Relaxed structures from a DFT study of these cases:
- the reaction Co* + en(g) → Co(en)* (en = ethylenediamine) at a top Co atom (originally bonded to 5 Cl) on CoCl2(10-14)
- the reaction Co(en)* + 2 Cl* → Co vacancy + CoCl2(en)(g) (en = ethylenediamine) at a top Co atom (originally bonded to 5 Cl) on CoCl2(10-14)
- the reaction Co* + 2 Cl* → Co vacancy + CoCl2(g) at a top Co atom (originally bonded to 5 Cl) on CoCl2(10-14)
- the reaction Co* + 2 Cl* + en(g) → Co vacancy + CoCl2(en)(g) (en = ethylenediamine) at a top Co atom (originally bonded to 5 Cl) on CoCl2(10-14)
- the etch reaction CoCl2(s) + en(g) → CoCl2(en)(g) (en = ethylenediamine) of bulk CoCl2 (R-3m)
- a top Co atom (originally bonded to 5 Cl) carrying 1 en (en = ethylenediamine) on CoCl2(10-14)

They can include metastable forms and reference structures, such as a clean host or a free molecule. Learned potentials proposed many of the starting structures, and made any amorphous part.

A slab (C2Cl48Co24H8N2, net moment 72 μB), relaxed in r2SCAN+rVV10 with the first 18 atoms held:
84
Lattice="12.6963 0 0 4.9352 11.6979 0 0 0 27.5" pbc="T T F"
Cl 12.586 0.162 6.004
Cl 2.826 2.115 6
Cl 5.766 4.064 6.002
Cl 8.706 6.013 6.003
Cl 11.646 7.96 6.004
Cl 14.584 9.909 6.005
Cl 7.898 0.851 6.411
Cl 10.836 2.801 6.411
Cl 13.774 4.753 6.413
Cl 4.016 6.702 6.414
Cl 6.955 8.65 6.414
Cl 9.894 10.598 6.411
Co 10.335 0.365 6.519
Co 13.272 2.317 6.518
Co 3.514 4.268 6.518
Co 6.454 6.216 6.52
Co 9.395 8.165 6.52
Co 12.332 10.114 6.519
Co 7.796 1.003 8.821
Co 10.73 2.962 8.822
Co 13.665 4.913 8.83
Co 3.908 6.866 8.831
Co 6.848 8.81 8.824
Co 9.795 10.751 8.823
Cl 10.197 0.573 8.856
Cl 5.413 1.407 8.871
Cl 13.132 2.527 8.852
Cl 8.348 3.357 8.872
Cl 3.373 4.483 8.853
Cl 11.284 5.315 8.888
Cl 6.313 6.429 8.854
Cl 14.219 7.271 8.893
Cl 9.256 8.372 8.856
Cl 4.463 9.214 8.894
Cl 12.199 10.317 8.859
Cl 7.41 11.159 8.871
Cl 7.731 1.101 11.264
Co 5.354 1.498 11.312
Cl 2.955 1.945 11.298
Cl 10.664 3.045 11.268
Co 8.284 3.441 11.315
Cl 5.876 3.882 11.299
Cl 13.602 4.988 11.267
Co 11.217 5.401 11.339
Cl 8.804 5.819 11.295
Cl 3.86 6.953 11.273
Co 14.15 7.365 11.322
Cl 6.799 8.904 11.269
Co 4.416 9.306 11.347
Cl 9.73 10.852 11.264
Co 7.359 11.254 11.312
Cl 4.965 11.695 11.297
Cl 11.751 7.753 11.414
Cl 14.733 9.729 11.427
Co 12.573 0.209 13.62
Co 2.817 2.137 13.632
Co 5.741 4.079 13.632
Co 8.659 6.034 13.619
Cl 5.253 1.652 13.739
Cl 8.16 3.589 13.74
Cl 14.12 7.388 13.716
Cl 7.276 11.421 13.736
Cl 11.063 5.466 13.773
Co 11.709 7.939 13.84
Cl 4.413 9.483 13.778
Co 14.561 9.862 13.836
Cl 12.251 10.236 13.906
Cl 10.347 0.449 14.144
Cl 9.311 8.173 14.136
Cl 13.276 2.348 14.192
Cl 3.499 4.282 14.199
Cl 6.41 6.226 14.184
N 14.744 9.556 15.936
N 11.794 7.839 15.968
H 15.428 8.811 16.04
H 11.342 6.947 16.153
H 11.119 8.548 16.244
H 15.222 10.416 16.196
H 13.735 7.218 16.438
H 12.859 10.093 16.655
C 13.006 7.939 16.813
C 13.618 9.338 16.873
H 12.753 7.642 17.835
H 13.969 9.505 17.895

A slab (C2Cl48Co24H8N2, net moment 72 μB), relaxed in r2SCAN+rVV10 with the first 18 atoms held:
84
Lattice="12.6963 0 0 4.9352 11.6979 0 0 0 27.5" pbc="T T F"
Cl 12.586 0.162 6.004
Cl 2.826 2.115 6
Cl 5.766 4.064 6.002
Cl 8.706 6.013 6.003
Cl 11.646 7.96 6.004
Cl 14.584 9.909 6.005
Cl 7.898 0.851 6.411
Cl 10.836 2.801 6.411
Cl 13.774 4.753 6.413
Cl 4.016 6.702 6.414
Cl 6.955 8.65 6.414
Cl 9.894 10.598 6.411
Co 10.335 0.365 6.519
Co 13.272 2.317 6.518
Co 3.514 4.268 6.518
Co 6.454 6.216 6.52
Co 9.395 8.165 6.52
Co 12.332 10.114 6.519
Co 7.797 1.002 8.827
Co 10.731 2.952 8.823
Co 13.667 4.916 8.823
Co 3.91 6.863 8.836
Co 6.845 8.815 8.823
Co 9.795 10.755 8.824
Cl 10.197 0.568 8.858
Cl 5.416 1.409 8.881
Cl 13.134 2.526 8.852
Cl 8.348 3.353 8.882
Cl 3.375 4.481 8.855
Cl 11.28 5.304 8.873
Cl 6.312 6.431 8.856
Cl 14.228 7.274 8.895
Cl 9.253 8.377 8.853
Cl 4.456 9.214 8.895
Cl 12.2 10.321 8.858
Cl 7.413 11.164 8.875
Cl 0.03 0.002 11.3
Cl 7.733 1.097 11.278
Co 5.358 1.501 11.326
Cl 2.961 1.95 11.309
Cl 10.665 3.041 11.272
Co 8.286 3.44 11.327
Cl 5.882 3.887 11.317
Cl 13.599 4.99 11.257
Co 11.217 5.39 11.317
Cl 8.806 5.821 11.304
Cl 3.852 6.952 11.284
Co 14.151 7.362 11.335
Cl 11.738 7.766 11.292
Cl 6.803 8.908 11.26
Co 4.408 9.315 11.337
Cl 9.735 10.853 11.272
Co 7.358 11.258 11.318
Cl 14.722 9.716 11.5
Co 12.597 0.206 13.632
Co 2.826 2.145 13.645
Co 8.68 6.027 13.64
Co 11.605 7.968 13.624
Co 5.759 4.083 13.653
Cl 11.092 5.522 13.738
Cl 14.001 7.354 13.733
Cl 4.462 9.456 13.738
Cl 7.285 11.424 13.742
Cl 5.258 1.661 13.752
Cl 8.181 3.592 13.752
Co 14.677 9.774 13.977
Cl 12.285 10.092 14.145
Cl 10.386 0.386 14.2
Cl 13.285 2.359 14.183
Cl 3.512 4.298 14.22
Cl 6.432 6.231 14.2
Cl 9.355 8.171 14.174
H 3.619 7.427 15.48
N 14.698 9.499 16.058
H 13.983 8.802 16.274
H 14.862 5.994 16.38
H 14.363 10.391 16.411
C 3.445 7.59 16.544
H 16.762 9.661 16.458
C 15.908 9.073 16.794
N 14.949 6.836 16.935
H 4.359 7.281 17.064
H 14.995 6.555 17.906
H 15.772 9.249 17.867

A molecule (C2Cl2CoH8N2, net moment 3 μB), relaxed in r2SCAN+rVV10:
15
C2Cl2CoH8N2
Co -0.06 1.384 1.015
Cl -1.207 0.974 2.824
Cl 1.028 3.062 0.147
N -1.188 0.575 -0.546
C -0.722 -0.82 -0.684
C 0.793 -0.859 -0.546
N 1.178 -0.279 0.757
H -1.009 1.109 -1.391
H -2.184 0.612 -0.361
H -1.18 -1.395 0.124
H -1.021 -1.273 -1.633
H 1.153 -1.883 -0.675
H 1.249 -0.24 -1.322
H 2.162 -0.035 0.774
H 1.007 -0.932 1.516

A molecule (C2Cl2CoH8N2, net moment 3 μB), relaxed in r2SCAN+rVV10:
15
C2Cl2CoH8N2
Co -1.149 -1.337 -0.368
Cl -0.252 -2.292 -2.122
Cl -2.676 -1.107 1.184
N 0.583 -1.004 0.789
C 0.793 0.45 0.888
C 0.511 1.066 -0.47
N -0.853 0.688 -0.876
H 1.359 -1.457 0.316
H 0.488 -1.421 1.708
H 0.079 0.831 1.622
H 1.8 0.712 1.223
H 1.196 0.653 -1.213
H 0.659 2.15 -0.434
H -1.55 1.232 -0.378
H -0.99 0.835 -1.869

A molecule (C2Cl2CoH8N2, net moment 1 μB), relaxed in r2SCAN+rVV10:
15
C2Cl2CoH8N2
Co 1.226 -0.193 1.01
Cl 2.816 1.196 1.491
Cl 1.702 -1.91 2.242
N -0.041 -1.334 -0.004
C -0.747 -0.541 -1.03
C -1.027 0.821 -0.424
N 0.241 1.303 0.16
H -0.678 -1.725 0.686
H 0.464 -2.125 -0.391
H -0.076 -0.438 -1.885
H -1.667 -1.019 -1.376
H -1.748 0.726 0.39
H -1.441 1.509 -1.166
H 0.866 1.688 -0.545
H 0.109 2.042 0.843
